Relaxed surfaces of Pt2TiO6 (P2/m)

Miller indices refer to the conventional cell with roughly a = 9.8 Å, b = 3.1 Å, c = 9.9 Å, beta = 97.5°. A slab's termination, or an adsorbate's site, needn't be the most stable one. Unless it was free, the lattice is the bulk crystal's, which may come from another functional.

A (100) slab (24 O, 8 Pt and 4 Ti atoms), relaxed in r2SCAN with the first 18 atoms held:
36
Lattice="3.0785 0 0 0 10.0357 0 0 0 32.8719" pbc="T T F"
O 1.539 3.339 11.814
O 0 6.012 12.099
O 1.539 8.565 12.326
Pt 0 2.354 12.685
Pt 1.539 5.018 12.967
Pt 0 7.681 13.249
O 1.539 1.47 13.607
O 0 4.023 13.834
O 1.539 6.697 14.12
O 0 9.232 14.505
Ti 1.539 0.283 15.141
O 0 1.261 15.886
O 1.539 9.576 16.986
Pt 0 0.568 17.785
O 1.539 1.597 18.584
O 0 9.912 19.684
Ti 1.539 0.854 20.429
O 0 1.941 21.065
O 1.539 8.275 7.365
Pt 0 9.139 8.189
O 1.539 0.227 8.949
O 0 8.682 10.114
Ti 1.539 9.774 10.789
O 0 0.807 11.412
O 1.539 4.462 21.423
O 0 7.139 21.693
O 1.539 9.726 21.971
Pt 0 3.502 22.309
Pt 1.539 6.16 22.568
Pt 0 8.821 22.873
O 1.539 2.66 23.279
O 0 5.171 23.449
O 1.539 7.821 23.726
O 0 0.276 24.159
Ti 1.539 1.509 24.765
O 0 2.105 25.618

A (101) slab (24 O, 8 Pt and 4 Ti atoms), relaxed in r2SCAN:
36
Lattice="3.0785 0 0 0 14.7541 0 0 0 26.8585" pbc="T T F"
O 1.539 7.112 8.206
O 0 10.118 8.458
O 0 4.196 8.977
Ti 1.539 8.97 9.01
Pt 0 6.29 9.265
O 0 8.11 9.895
O 1.539 12.422 10.115
Pt 1.539 3.784 10.246
O 1.539 1.721 10.344
Pt 0 11.138 10.308
O 1.539 5.737 10.417
O 1.539 9.916 10.68
O 0 3.518 11.531
Pt 0 1.533 11.651
O 0 14.309 11.69
Ti 1.539 13.133 12.004
O 0 11.905 12.135
O 1.539 1.447 12.938
O 1.539 13.308 13.921
O 0 2.849 14.724
Ti 1.539 1.621 14.854
O 0 0.445 15.169
Pt 0 13.221 15.208
O 0 11.236 15.328
O 1.539 4.838 16.178
O 1.539 9.018 16.441
O 1.539 13.033 16.514
Pt 0 3.617 16.55
Pt 1.539 10.97 16.612
O 1.539 2.332 16.744
O 0 6.644 16.963
Pt 0 8.464 17.593
Ti 1.539 5.784 17.849
O 0 10.558 17.882
O 0 4.636 18.401
O 1.539 7.643 18.653

A (201) slab (36 O, 12 Pt and 6 Ti atoms), relaxed in r2SCAN with the first 22 atoms held:
54
Lattice="3.0785 0 0 0 23.2948 0 0 0 27.4308" pbc="T T F"
O 1.539 19.517 11.501
O 1.539 7.533 11.828
O 1.539 10.74 11.778
Pt 0 20.784 11.803
O 1.539 22.051 12.105
O 0 5.115 12.678
Pt 0 7.11 13.033
O 1.539 2.562 13.524
O 0 9.041 13.536
Ti 1.539 10.294 13.666
O 0 20.94 13.819
Pt 1.539 4.568 13.879
O 0 11.492 13.939
Ti 1.539 22.138 14.092
O 0 0.096 14.222
O 1.539 6.574 14.234
Pt 0 2.027 14.724
O 0 4.022 15.08
O 1.539 10.381 15.653
O 1.539 1.603 15.929
Pt 0 11.647 15.955
O 1.539 21.691 15.98
O 1.539 5.136 7.456
Pt 0 6.269 7.836
O 1.539 7.609 8.042
O 1.539 17.435 8.446
O 0 14.385 8.578
O 1.539 11.645 9.323
Pt 0 16.384 9.291
Pt 1.539 13.681 9.712
Ti 1.539 19.124 9.669
O 0 20.42 9.673
O 0 6.672 9.772
Ti 1.539 7.958 9.914
O 0 9.178 10.032
O 0 18.053 10.243
O 1.539 15.567 10.291
Pt 0 11.125 10.539
O 0 13.088 10.893
O 1.539 12.917 15.983
O 0 19.356 16.801
O 0 14.453 17.215
Pt 0 21.321 17.22
O 1.539 16.912 17.297
Ti 1.539 1.286 17.794
Ti 1.539 13.403 17.839
O 0 23.22 17.767
O 0 12.12 18.017
Pt 1.539 18.763 17.967
O 0 2.213 18.278
Pt 0 16.076 18.266
O 1.539 20.779 18.427
O 1.539 15.002 19.082
O 0 18.017 19.083

A (30-1) slab (48 O, 16 Pt and 8 Ti atoms), relaxed in r2SCAN:
72
Lattice="3.0785 0 0 0 30.5309 0 0 0 27.4511" pbc="T T F"
O 0 9.409 7.552
O 1.539 3.395 7.679
O 1.539 19.022 7.86
Pt 0 2.134 8.084
O 1.539 0.913 8.222
Ti 1.539 9.744 8.538
O 0 29.049 8.493
O 0 5.827 8.731
Pt 0 19.594 8.898
Pt 1.539 4.633 9.259
Ti 1.539 29.699 9.288
O 0 10.763 9.458
O 1.539 8.204 9.623
O 0 3.422 9.738
O 1.539 20.433 9.939
Pt 0 7.115 10.303
O 0 0.113 10.41
O 1.539 13.029 10.62
O 0 18.582 10.595
O 1.539 5.932 10.862
O 1.539 28.628 10.958
Pt 0 11.811 11.125
Ti 1.539 19.427 11.582
O 1.539 10.676 11.704
O 0 15.483 11.714
O 0 8.244 11.933
Pt 0 29.445 11.963
Pt 1.539 14.258 12.233
O 0 20.275 12.459
O 1.539 17.843 12.703
O 0 13.059 12.757
Ti 1.539 9.124 12.875
O 1.539 30.212 13.014
Pt 0 16.71 13.307
O 1.539 22.574 13.603
O 0 28.237 13.638
O 0 9.854 13.813
O 1.539 15.516 13.848
Pt 0 21.381 14.144
O 1.539 7.879 14.437
Ti 1.539 28.967 14.576
O 1.539 20.248 14.748
O 0 25.032 14.694
O 0 17.816 14.992
Pt 1.539 23.833 15.218
Pt 0 8.646 15.488
O 0 29.847 15.518
O 0 22.607 15.738
O 1.539 27.415 15.747
Ti 1.539 18.664 15.869
Pt 0 26.28 16.326
O 1.539 9.463 16.493
O 1.539 1.628 16.589
O 1.539 25.061 16.831
O 0 19.509 16.856
O 0 7.447 17.041
Pt 0 0.445 17.148
O 1.539 17.657 17.512
O 0 4.138 17.713
O 1.539 29.886 17.828
O 0 27.328 17.993
Pt 1.539 2.927 18.192
Ti 1.539 8.392 18.163
Pt 0 18.496 18.553
O 0 1.732 18.721
Ti 1.539 28.347 18.913
O 0 9.042 18.958
O 1.539 6.647 19.229
Pt 0 5.426 19.367
O 1.539 19.069 19.591
O 1.539 4.165 19.772
O 0 28.682 19.899
